Relaxed point defects in AcCuS2 (P21/c)

Each is one defect in a periodic cell, named by the atoms that it adds and removes. Nearby atoms may have rearranged, and its site needn't be the most stable one. Unless it was free, the lattice is the bulk crystal's, which may come from another functional.

One interstitial H atom (Ac12Cu12HS24, charge +1), loosely relaxed in r2SCAN:
49
Lattice="-6.8251 -7.7153 0.01 1.0272 -7.7153 -7.2313 5.7979 -7.7153 7.2213" pbc="T T T"
S 0.353 -8.835 -5.869
Ac -3.796 -15.129 -5.757
Ac -1.359 -11.198 -5.118
Cu 1.099 -9.497 -3.821
S -3.469 -17.27 -3.676
S -3.486 -9.557 -3.662
S -2.308 -13.664 -3.585
Cu -0.035 -13.778 -3.42
S -0.213 -18.211 -2.251
S -0.19 -10.518 -2.263
Cu -0.711 -5.047 -2.209
Ac 2.467 -12.025 -2.117
Ac -4.277 -12.011 -2.035
Ac -1.874 -8.142 -1.551
Ac -1.935 -15.852 -1.519
S 0.742 -14.379 -1.373
S 0.74 -6.577 -1.333
Cu 0.549 -17.586 -0.218
Cu 0.508 -9.937 -0.187
Cu 0.569 -2.196 -0.182
S -3.977 -9.817 -0.062
S 2.781 -9.801 -0.085
Cu -0.532 -20.977 -0.011
S 2.808 -17.535 -0.047
S -2.754 -13.408 0.075
S 4.045 -13.415 0.055
S -2.795 -5.674 0.055
Cu -0.479 -13.277 0.158
Cu -0.537 -5.605 0.283
S -0.72 -16.581 1.368
S -0.712 -8.842 1.363
H 1.158 -19.233 1.516
Ac 1.938 -15.057 1.527
Ac 1.962 -7.348 1.526
S 0.334 -20.224 1.958
Ac 4.302 -11.179 2.046
Ac -2.412 -11.224 2.124
S 0.226 -12.703 2.232
S 0.234 -4.998 2.296
Cu 0.046 -17.191 3.403
Cu 0.022 -9.403 3.438
S 2.3 -9.559 3.569
Cu -1.026 -13.856 3.729
S 3.484 -13.604 3.682
S 3.525 -5.972 3.676
S 5.631 -10.562 4.974
Ac 1.375 -12.016 5.108
Ac 3.857 -8.158 5.715
S -0.285 -14.448 5.791

One interstitial H atom (Ac12Cu12HS24, charge -1), relaxed in r2SCAN:
49
Lattice="-6.8251 -7.7153 0.01 1.0272 -7.7153 -7.2313 5.7979 -7.7153 7.2213" pbc="T T T"
S 0.28 -8.88 -5.899
Ac -3.91 -15.042 -5.732
Ac -1.449 -11.21 -5.147
S -5.609 -12.845 -4.815
Cu 1.046 -9.434 -3.845
S -3.513 -17.219 -3.666
S -3.511 -9.547 -3.665
S -2.295 -13.676 -3.574
Cu -0.027 -13.745 -3.427
Cu -0.115 -6.087 -3.321
S -0.155 -18.013 -2.481
S -0.202 -10.491 -2.29
Ac -4.401 -12.017 -2.112
Ac 2.471 -11.993 -2.099
Ac -1.886 -15.856 -1.514
Ac -1.958 -8.143 -1.519
S 0.717 -14.302 -1.358
S 0.702 -6.646 -1.305
Cu 0.604 -9.858 -0.28
Cu 0.549 -2.199 -0.187
S 2.694 -17.522 -0.056
S -4.023 -9.792 -0.058
S 2.852 -9.807 -0.074
Cu -0.43 -20.602 -0.01
S -2.795 -13.356 0.045
S -2.841 -5.665 0.038
H -0.789 -19.031 0.055
Cu 0.425 -17.968 0.065
S 4.022 -13.457 0.058
Cu -0.54 -13.269 0.202
Cu -0.582 -5.655 0.253
S -0.682 -8.812 1.242
S -0.744 -16.442 1.451
Ac 1.908 -15.056 1.498
Ac 1.995 -7.32 1.485
Ac 4.488 -11.229 2.055
Ac -2.423 -11.137 2.11
S 0.204 -12.669 2.243
S 0.208 -4.985 2.257
Cu 0.139 -9.347 3.258
Cu 0.013 -17.079 3.49
S 2.374 -9.503 3.524
S 3.442 -13.654 3.682
S 3.513 -5.907 3.662
Cu -1.038 -13.804 3.761
S 5.587 -10.491 4.984
Ac 1.332 -11.934 5.098
Ac 3.86 -8.114 5.739
S -0.336 -14.308 5.865

One interstitial H atom (Ac12Cu12HS24, atomic moments summing to 0.8 μB), relaxed in r2SCAN:
49
Lattice="-6.8251 -7.7153 0.01 1.0272 -7.7153 -7.2313 5.7979 -7.7153 7.2213" pbc="T T T"
S 0.284 -8.864 -5.895
Ac -3.881 -15.059 -5.735
Ac -1.445 -11.196 -5.138
S -5.585 -12.788 -4.883
Cu 1.045 -9.425 -3.84
S -3.505 -17.232 -3.676
S -3.504 -9.531 -3.667
S -2.296 -13.659 -3.579
Cu -0.025 -13.75 -3.437
Cu -0.063 -6.091 -3.392
S -0.161 -18.081 -2.379
S -0.199 -10.483 -2.273
Ac -4.379 -11.996 -2.11
Ac 2.451 -11.983 -2.11
Ac -1.929 -15.831 -1.525
Ac -1.939 -8.142 -1.513
S 0.713 -14.315 -1.368
S 0.713 -6.618 -1.34
Cu 0.553 -9.871 -0.228
Cu 0.527 -2.225 -0.18
Cu 0.389 -17.928 -0.065
S 2.695 -17.53 -0.066
S -4.031 -9.804 -0.06
S 2.822 -9.797 -0.064
S -2.793 -13.362 0.049
S 4.028 -13.416 0.047
S -2.817 -5.661 0.036
Cu -0.478 -20.639 0.068
H -0.744 -19.053 0.071
Cu -0.531 -13.27 0.2
Cu -0.553 -5.556 0.197
S -0.703 -8.831 1.319
S -0.725 -16.501 1.415
Ac 1.923 -15.06 1.491
Ac 1.96 -7.312 1.489
Ac -2.44 -11.169 2.108
Ac 4.426 -11.198 2.081
S 0.203 -4.969 2.244
S 0.208 -12.69 2.253
Cu 0.108 -9.375 3.35
Cu 0.026 -17.113 3.464
S 2.355 -9.499 3.539
S 3.482 -13.665 3.655
S 3.507 -5.926 3.667
Cu -1.044 -13.782 3.788
S 5.585 -10.491 4.974
Ac 1.412 -11.976 5.082
Ac 3.863 -8.122 5.733
S -0.338 -14.284 5.886
